Monoclinic CdMg3ZnSTe4 from first principles

This crystal was built from CdZn4STe4 (Imm2; itself a constructed crystal) by replacing 75% of the Zn by Mg in an ordered pattern.

Method
We optimised the atoms and lattice with plane-wave HSE06 in our DFT code, keeping the symmetry. For comparison we relaxed it with r2SCAN (our DFT code).

Computing times, on virtual CPUs of a shared AMD EPYC server
Method | k-points | One run
HSE06 (our DFT code) | 4×4×4 | 72 s on 4 CPUs
r2SCAN (our DFT code) | 6×6×6 | 2.1 min on 2 CPUs
One run is the wall time to compute the 10-atom cell from scratch, at fixed geometry with those k-points, plus any analysis of its bands, orbitals and charges, which differs between methods. Semilocal runs correct the energies, forces and stresses of HSE06 (our DFT code) for a coarse k-mesh, and a single run's time leaves them out.

Spin-orbit coupling is left out of the properties listed below, though the crystal holds Te. The formation energy's elemental references include the S8 molecule. The HSE06 k-mesh is coarse, which can put its gap about 0.05 eV off.

Structure
The crystal is monoclinic (Cm). Its primitive cell in JSON:
{"lattice_angstrom": [[-4.4305, 0.0, 0.0], [0.0, 0.0104, -6.265], [2.2152, -11.0844, -3.1143]], "species": ["S", "Mg", "Mg", "Mg", "Zn", "Cd", "Te", "Te", "Te", "Te"], "fractional": [[0.5002, 0.7787, 0.0005], [0.7966, 0.2543, 0.5933], [0.5911, 0.4654, 0.1823], [0.4093, 0.6455, 0.8186], [0.2007, 0.8504, 0.4015], [0.0018, 0.0023, 0.0037], [0.9031, 0.3849, 0.8061], [0.101, 0.1879, 0.202], [0.6955, 0.6164, 0.391], [0.3006, 0.9851, 0.6012]]}

Properties
Property | Method and value
Band gap (eV) | HSE06 gives 2.30, r2SCAN gives 1.95
Formation energy (eV/atom) | HSE06 gives −0.922, r2SCAN gives −0.928
Volume per atom (Å³) | HSE06 gives 30.78, r2SCAN gives 30.69

In HSE06 the gap is nearly direct. Local-orbital LDA in the program CP2K disagrees on the band gap, giving 1.21 eV. PBEsol in our DFT code disagrees on the band gap, giving 1.37 eV.

Stability
At 0 K, HSE06 finds no imaginary vibration at the zone centre.